Relaxed surfaces of MgIn3TeSb3 (R3m)

Miller indices refer to the conventional cell with roughly a = 9.2 Å, c = 11.3 Å. A slab's termination, or an adsorbate's site, needn't be the most stable one. Unless it was free, the lattice is the bulk crystal's, which may come from another functional.

A (11-20) slab (9 In, 3 Mg, 9 Sb and 3 Te atoms), relaxed in r2SCAN+rVV10 with the first 8 atoms held:
24
Lattice="6.5151 0 0 0.0265 9.2044 0 0 0 25.9985" pbc="T T F"
Sb 1.593 2.194 11.782
In 6.444 4.463 11.782
Te 1.75 6.76 11.782
Mg 0.138 9.047 11.782
In 3.363 2.291 13.958
Sb 4.989 9.18 14.004
Sb 4.976 4.578 14.171
In 3.376 6.893 14.217
Sb 1.93 6.855 6.788
Te 1.822 2.15 7.112
Mg 0.561 4.581 7.618
In 0.433 8.959 7.76
In 3.297 6.858 9.241
Sb 4.955 4.587 9.388
In 3.316 2.312 9.553
Sb 4.896 9.156 9.614
Te 1.638 2.225 16.322
Sb 1.577 6.78 16.363
In 6.443 9.069 16.435
Mg 6.455 4.504 16.591
In 3.747 6.854 18.119
In 3.828 2.277 18.179
Sb 5.164 9.144 18.97
Sb 5.056 4.582 19.06

A (11-20) slab (9 In, 3 Mg, 9 Sb and 3 Te atoms), relaxed in r2SCAN+rVV10:
24
Lattice="6.5151 0 0 0.0265 9.2044 0 0 0 28.0077" pbc="T T F"
Sb 5.301 4.753 6.523
In 3.531 6.088 7.846
Mg 6.344 4.374 9.071
Te 1.86 2.346 9.216
Sb 1.44 6.736 9.539
In 0.39 0.107 9.934
Sb 5.012 4.623 11.571
In 3.351 6.881 11.609
Sb 4.801 0.087 11.754
In 3.224 2.473 11.762
Sb 1.551 2.221 14.004
In 6.427 4.503 14.004
Te 1.688 6.852 14.004
Mg 6.507 9.125 14.004
In 3.224 2.473 16.246
Sb 4.801 0.087 16.253
Sb 5.012 4.623 16.437
In 3.351 6.881 16.399
In 0.39 0.107 18.074
Sb 1.44 6.736 18.469
Te 1.86 2.346 18.792
Mg 6.344 4.374 18.937
In 3.531 6.088 20.161
Sb 5.301 4.753 21.485

A (01-12) slab (9 In, 3 Mg, 9 Sb and 3 Te atoms), relaxed in r2SCAN+rVV10 with the first 8 atoms held:
24
Lattice="6.5151 0 0 0 9.2232 0 0 0 25.9651" pbc="T T F"
Sb 1.593 0 11.808
Te 1.737 4.612 11.772
In 3.363 2.176 11.906
In 3.363 7.047 11.906
In 6.444 0 14.078
Mg 0.125 4.612 14.059
Sb 4.976 2.389 14.193
Sb 4.976 6.834 14.193
Sb 1.376 4.612 6.92
Te 1.734 0 7.022
In 2.939 2.474 7.833
In 2.939 6.749 7.833
Mg 0.211 0 9.381
In 6.503 4.612 9.451
Sb 5.037 2.222 9.59
Sb 5.037 7.002 9.59
Te 1.746 0 16.34
Sb 1.676 4.612 16.337
In 3.419 2.408 16.621
In 3.419 6.815 16.621
Mg 6.15 0 18.201
In 6.073 4.612 18.211
Sb 4.789 2.27 19.035
Sb 4.789 6.953 19.035

A (02-21) slab (9 In, 3 Mg, 9 Sb and 3 Te atoms), relaxed in r2SCAN+rVV10 with the first 12 atoms held:
24
Lattice="9.2044 0 0 4.5834 7.9821 0 0 0 25.6322" pbc="T T F"
In 9.325 2.585 10.934
In 6.885 6.8 10.934
Mg 4.741 2.745 11.047
In 11.487 6.65 11.146
Sb 4.612 0.102 11.9
Sb 2.385 3.949 11.9
Sb 0.01 0.006 12.036
Te 7.023 4.066 11.983
In 11.487 4.136 14.698
In 9.306 7.902 14.698
Mg 0.139 0.08 14.811
In 6.885 3.986 14.91
In 2.299 1.691 8.124
In 4.631 5.178 8.128
Sb 6.977 6.757 8.108
Sb 4.975 2.454 8.152
Sb 8.851 2.486 8.153
Mg 9.345 5.2 8.184
Te 11.575 6.842 8.261
Sb 6.909 1.307 15.849
Te 2.454 1.421 15.788
Sb 4.574 5.341 15.851
Sb 9.194 5.322 15.982
In 4.773 2.764 17.122

A (10-11) slab (6 In, 2 Mg, 6 Sb and 2 Te atoms), relaxed in r2SCAN+rVV10 with the first 6 atoms held:
16
Lattice="6.5151 0 0 -0.0133 6.5151 0 0 0 27.1741" pbc="T T F"
Te 1.737 1.74 11.87
Sb 4.962 4.972 12.014
Mg 0.125 0.125 13.489
In 3.363 3.37 13.685
Sb 4.976 1.603 15.153
Sb 1.593 4.979 15.153
In 3.252 3.259 8.447
Sb 5.202 1.397 8.516
Sb 1.386 5.205 8.516
In 6.453 3.364 10.247
In 3.351 6.46 10.247
In 6.408 3.414 16.812
In 3.401 6.415 16.812
Te 1.905 1.909 18.348
Mg 0.049 0.049 18.56
Sb 4.674 4.683 18.688

A (11-20) slab (18 In, 6 Mg, 18 Sb and 6 Te atoms), relaxed in r2SCAN+rVV10:
48
Lattice="9.2044 0 0 -0.0376 13.0302 0 0 0 28.4339" pbc="T T F"
Sb 4.584 1.33 6.992
Sb -0.001 1.507 6.979
In 6.867 2.618 7.846
In 2.329 2.676 7.868
Sb 2.207 11.228 9.182
Te 6.801 11.354 9.448
Mg 9.166 12.901 9.37
In 4.391 12.934 9.508
Sb 2.151 4.923 9.558
Te 6.718 4.895 9.679
Mg 9.045 6.311 10.122
In 4.358 6.403 10.308
In 2.229 9.98 11.615
Sb 9.158 1.551 11.707
Sb 4.531 1.589 11.84
In 2.228 3.199 11.889
Sb 9.166 8.316 11.935
In 6.91 10 11.894
In 6.866 3.125 12.147
Sb 4.553 8.414 12.157
Mg 4.44 0.054 14.15
In 9.044 0.207 14.177
Te 2.137 4.932 14.219
Sb 6.759 5.038 14.198
Te 2.118 11.447 14.215
Sb 6.74 11.553 14.236
Mg 4.421 6.569 14.284
In 9.025 6.722 14.257
Sb 4.572 1.899 16.277
In 6.847 9.64 16.287
Sb 9.185 1.801 16.499
In 6.929 3.485 16.54
In 2.209 9.714 16.545
Sb 4.512 8.104 16.594
Sb 9.139 8.066 16.727
In 2.248 3.465 16.819
In 4.339 12.918 18.126
Mg 9.027 12.826 18.312
Te 6.699 11.41 18.755
In 4.41 6.419 18.926
Sb 2.132 11.438 18.876
Te 6.82 4.839 18.986
Mg 9.185 6.386 19.064
Sb 2.226 4.713 19.252
In 6.848 9.133 20.588
In 2.31 9.191 20.566
Sb 4.566 7.845 21.442
Sb -0.02 8.022 21.455
